Relaxed structures from a DFT study of CH3F adsorbed on bare NiAl(110)

They can include metastable forms and reference structures, such as a clean host or a free molecule. Learned potentials proposed many of the starting structures, and made any amorphous part.

A slab (Al32CFH3Ni32), relaxed in r2SCAN+rVV10 with the first 32 atoms held:
69
Lattice="11.4299 0 0 -5.7149 8.0822 0 0 0 23" pbc="T T F"
Al 1.429 0 5
Al 4.286 0 5
Al 7.144 0 5
Al 10.001 0 5
Ni 0 2.021 5
Ni 2.857 2.021 5
Ni 5.715 2.021 5
Ni 8.572 2.021 5
Al -1.429 4.041 5
Al 1.429 4.041 5
Al 4.286 4.041 5
Al 7.144 4.041 5
Ni -2.857 6.062 5
Ni 0 6.062 5
Ni 2.857 6.062 5
Ni 5.715 6.062 5
Ni 0 0 7.021
Ni 2.857 0 7.021
Ni 5.715 0 7.021
Ni 8.572 0 7.021
Al -1.429 2.021 7.021
Al 1.429 2.021 7.021
Al 4.286 2.021 7.021
Al 7.144 2.021 7.021
Ni -2.857 4.041 7.021
Ni 0 4.041 7.021
Ni 2.857 4.041 7.021
Ni 5.715 4.041 7.021
Al -4.286 6.062 7.021
Al -1.429 6.062 7.021
Al 1.429 6.062 7.021
Al 4.286 6.062 7.021
Al 4.286 0 9.041
Al 10.001 0.002 9.04
Ni 0 2.021 9.011
Ni 2.856 2.02 9.01
Ni 5.717 2.02 9.011
Ni 8.571 2.022 9.012
Al -1.429 4.041 9.043
Al 1.426 4.043 9.037
Al 4.286 4.039 9.04
Al 7.145 4.042 9.037
Ni -2.859 6.061 9.013
Ni 0 6.061 9.012
Ni 2.869 6.061 9.029
Ni 5.704 6.061 9.029
Al -4.285 8.08 9.037
Al 1.427 8.081 9.037
Ni 2.857 0 10.945
Ni 5.715 0 10.945
Ni 0.001 4.038 10.948
Ni 2.856 4.042 10.936
Ni 5.715 4.041 10.936
Ni 8.571 4.038 10.947
Ni 2.855 8.08 10.935
Ni 5.715 8.079 10.935
Al 1.429 2.019 11.136
Al 4.286 2.023 11.132
Al 7.142 2.02 11.139
Al 10 2.015 11.14
Al -4.282 6.059 11.132
Al -1.429 6.06 11.136
Al 1.422 6.061 11.126
Al 4.286 6.062 11.249
F 4.271 6.107 13.432
H 3.117 4.521 13.979
H 4.891 4.286 14.1
C 4.063 4.969 14.272
H 4.044 5.353 15.288

A slab (Al32CFH3Ni32), relaxed in r2SCAN+rVV10 with the first 32 atoms held:
69
Lattice="11.4299 0 0 -5.7149 8.0822 0 0 0 23" pbc="T T F"
Al 1.429 0 5
Al 4.286 0 5
Al 7.144 0 5
Al 10.001 0 5
Ni 0 2.021 5
Ni 2.857 2.021 5
Ni 5.715 2.021 5
Ni 8.572 2.021 5
Al -1.429 4.041 5
Al 1.429 4.041 5
Al 4.286 4.041 5
Al 7.144 4.041 5
Ni -2.857 6.062 5
Ni 0 6.062 5
Ni 2.857 6.062 5
Ni 5.715 6.062 5
Ni 0 0 7.021
Ni 2.857 0 7.021
Ni 5.715 0 7.021
Ni 8.572 0 7.021
Al -1.429 2.021 7.021
Al 1.429 2.021 7.021
Al 4.286 2.021 7.021
Al 7.144 2.021 7.021
Ni -2.857 4.041 7.021
Ni 0 4.041 7.021
Ni 2.857 4.041 7.021
Ni 5.715 4.041 7.021
Al -4.286 6.062 7.021
Al -1.429 6.062 7.021
Al 1.429 6.062 7.021
Al 4.286 6.062 7.021
Al 4.287 0.001 9.043
Al 7.143 -0.001 9.038
Al 10 0.002 9.04
Ni 0.001 2.021 9.01
Ni 2.857 2.02 9.011
Ni 5.717 2.02 9.012
Ni 8.571 2.022 9.012
Al -1.429 4.042 9.042
Al 1.427 4.043 9.037
Al 4.287 4.039 9.041
Al 7.145 4.043 9.036
Ni -2.857 6.063 9.012
Ni 0.001 6.062 9.013
Ni 2.868 6.062 9.029
Ni 5.704 6.062 9.026
Al -4.285 8.081 9.038
Ni 2.857 0.003 10.947
Ni 5.716 0.003 10.946
Ni 0 4.04 10.946
Ni 2.855 4.043 10.936
Ni 5.719 4.042 10.936
Ni 8.571 4.04 10.945
Ni 2.859 8.081 10.937
Ni 5.713 8.08 10.938
Al 1.428 2.021 11.136
Al 4.287 2.026 11.14
Al 7.145 2.02 11.14
Al 10 2.018 11.134
Al -4.28 6.062 11.121
Al -1.428 6.063 11.136
Al 1.424 6.063 11.133
Al 4.287 6.059 11.244
F 4.246 6.015 13.447
H 4.978 7.875 13.839
C 4.963 6.895 14.312
H 5.967 6.491 14.42
H 4.42 6.899 15.253

A slab (Al32CFH3Ni32), relaxed in r2SCAN+rVV10 with the first 32 atoms held:
69
Lattice="11.4299 0 0 -5.7149 8.0822 0 0 0 23" pbc="T T F"
Al 1.429 0 5
Al 4.286 0 5
Al 7.144 0 5
Al 10.001 0 5
Ni 0 2.021 5
Ni 2.857 2.021 5
Ni 5.715 2.021 5
Ni 8.572 2.021 5
Al -1.429 4.041 5
Al 1.429 4.041 5
Al 4.286 4.041 5
Al 7.144 4.041 5
Ni -2.857 6.062 5
Ni 0 6.062 5
Ni 2.857 6.062 5
Ni 5.715 6.062 5
Ni 0 0 7.021
Ni 2.857 0 7.021
Ni 5.715 0 7.021
Ni 8.572 0 7.021
Al -1.429 2.021 7.021
Al 1.429 2.021 7.021
Al 4.286 2.021 7.021
Al 7.144 2.021 7.021
Ni -2.857 4.041 7.021
Ni 0 4.041 7.021
Ni 2.857 4.041 7.021
Ni 5.715 4.041 7.021
Al -4.286 6.062 7.021
Al -1.429 6.062 7.021
Al 1.429 6.062 7.021
Al 4.286 6.062 7.021
Al 1.427 0.002 9.037
Al 7.145 0.002 9.037
Al 10.001 0 9.041
Ni 0.001 2.021 9.013
Ni 2.868 2.021 9.029
Ni 5.704 2.021 9.029
Ni 8.571 2.021 9.013
Al -1.428 4.042 9.044
Al 1.427 4.04 9.037
Al 4.286 4.043 9.04
Al 7.146 4.04 9.037
Ni -2.858 6.061 9.011
Ni 0.001 6.061 9.013
Ni 2.855 6.062 9.011
Ni 5.716 6.062 9.01
Al -1.429 8.08 9.04
Ni 0 -0.001 10.945
Ni 2.856 0.002 10.935
Ni 5.717 0.002 10.935
Ni 8.572 0 10.945
Ni -2.859 4.044 10.948
Ni 0.002 4.044 10.947
Ni 2.856 4.04 10.936
Ni 5.715 4.04 10.937
Al -1.429 2.022 11.136
Al 1.423 2.022 11.13
Al 7.148 2.021 11.13
Al -4.287 6.062 11.136
Al -1.428 6.067 11.14
Al 1.43 6.063 11.138
Al 4.285 6.059 11.131
Al 4.286 2.019 11.248
F 4.282 1.968 13.432
H 3.367 3.689 14.023
H 5.161 3.696 14.055
C 4.262 3.124 14.273
H 4.245 2.747 15.291

A slab (Al32CFH3Ni32), relaxed in rev-vdW-DF2 with the first 32 atoms held:
69
Lattice="11.5225 0 0 -5.7612 8.1476 0 0 0 23.1863" pbc="T T F"
Al 1.441 0 5.04
Al 4.321 0 5.04
Al 7.202 0 5.04
Al 10.082 0 5.04
Ni 0 2.037 5.04
Ni 2.88 2.037 5.04
Ni 5.761 2.037 5.04
Ni 8.641 2.037 5.04
Al -1.441 4.074 5.04
Al 1.441 4.074 5.04
Al 4.321 4.074 5.04
Al 7.202 4.074 5.04
Ni -2.88 6.111 5.04
Ni 0 6.111 5.04
Ni 2.88 6.111 5.04
Ni 5.761 6.111 5.04
Ni 0 0 7.078
Ni 2.88 0 7.078
Ni 5.761 0 7.078
Ni 8.641 0 7.078
Al -1.441 2.037 7.078
Al 1.441 2.037 7.078
Al 4.321 2.037 7.078
Al 7.202 2.037 7.078
Ni -2.88 4.074 7.078
Ni 0 4.074 7.078
Ni 2.88 4.074 7.078
Ni 5.761 4.074 7.078
Al -4.321 6.111 7.078
Al -1.441 6.111 7.078
Al 1.441 6.111 7.078
Al 4.321 6.111 7.078
Al 1.442 -0.001 9.114
Al 4.321 0.001 9.117
Al 7.2 0 9.114
Al 10.082 0.001 9.116
Ni 0 2.038 9.081
Ni 2.88 2.038 9.08
Ni 5.762 2.038 9.081
Ni 8.641 2.038 9.082
Al -1.441 4.074 9.12
Al 1.438 4.076 9.114
Al 4.321 4.074 9.116
Al 7.203 4.075 9.114
Ni -2.881 6.111 9.083
Ni 0 6.111 9.082
Ni 2.888 6.111 9.092
Ni 5.754 6.111 9.093
Ni -0.001 0 11.03
Ni 2.88 0.001 11.039
Ni 5.761 0.001 11.039
Ni 8.641 0 11.03
Ni 0.001 4.072 11.042
Ni 2.881 4.076 11.031
Ni 5.76 4.076 11.031
Ni 8.64 4.073 11.041
Al 1.441 2.037 11.236
Al 4.321 2.04 11.233
Al 7.2 2.038 11.238
Al 10.081 2.034 11.241
Al -4.319 6.111 11.234
Al -1.441 6.111 11.237
Al 1.437 6.112 11.231
Al 4.321 6.114 11.328
F 4.315 6.164 13.662
H 3.276 4.478 14.187
H 5.076 4.369 14.292
C 4.197 4.996 14.481
H 4.157 5.349 15.517

A slab (Al32CFH3Ni32), relaxed in vdW-DF2 with the first 32 atoms held:
69
Lattice="11.7522 0 0 -5.8761 8.3101 0 0 0 23.6486" pbc="T T F"
Al 1.469 0 5.141
Al 4.407 0 5.141
Al 7.346 0 5.141
Al 10.283 0 5.141
Ni 0 2.078 5.141
Ni 2.938 2.078 5.141
Ni 5.876 2.078 5.141
Ni 8.814 2.078 5.141
Al -1.469 4.155 5.141
Al 1.469 4.155 5.141
Al 4.407 4.155 5.141
Al 7.346 4.155 5.141
Ni -2.938 6.233 5.141
Ni 0 6.233 5.141
Ni 2.938 6.233 5.141
Ni 5.876 6.233 5.141
Ni 0 0 7.219
Ni 2.938 0 7.219
Ni 5.876 0 7.219
Ni 8.814 0 7.219
Al -1.469 2.078 7.219
Al 1.469 2.078 7.219
Al 4.407 2.078 7.219
Al 7.346 2.078 7.219
Ni -2.938 4.155 7.219
Ni 0 4.155 7.219
Ni 2.938 4.155 7.219
Ni 5.876 4.155 7.219
Al -4.407 6.233 7.219
Al -1.469 6.233 7.219
Al 1.469 6.233 7.219
Al 4.407 6.233 7.219
Al 4.407 -0.001 9.312
Al 7.344 -0.001 9.309
Al 10.283 0 9.309
Ni 0 2.078 9.252
Ni 2.937 2.077 9.25
Ni 5.877 2.077 9.251
Ni 8.814 2.078 9.253
Al -1.469 4.155 9.314
Al 1.467 4.155 9.309
Al 4.407 4.155 9.309
Al 7.347 4.155 9.309
Ni -2.939 6.232 9.253
Ni 0.001 6.232 9.253
Ni 2.941 6.232 9.256
Ni 5.874 6.232 9.255
Al -4.407 8.309 9.31
Ni 2.937 -0.001 11.279
Ni 0.002 4.154 11.282
Ni 2.939 4.156 11.274
Ni 5.875 4.155 11.274
Ni 8.812 4.154 11.281
Ni 0.001 8.309 11.279
Ni 2.94 8.308 11.273
Ni 5.873 8.309 11.273
Al 1.47 2.077 11.47
Al 4.408 2.078 11.466
Al 7.344 2.076 11.472
Al 10.283 2.076 11.476
Al -1.469 6.231 11.472
Al 1.47 6.232 11.471
Al 4.407 6.234 11.523
Al 7.344 6.232 11.471
F 4.391 6.194 14.245
H 3.484 4.413 14.714
H 5.279 4.409 14.734
C 4.38 4.962 14.999
H 4.369 5.236 16.051
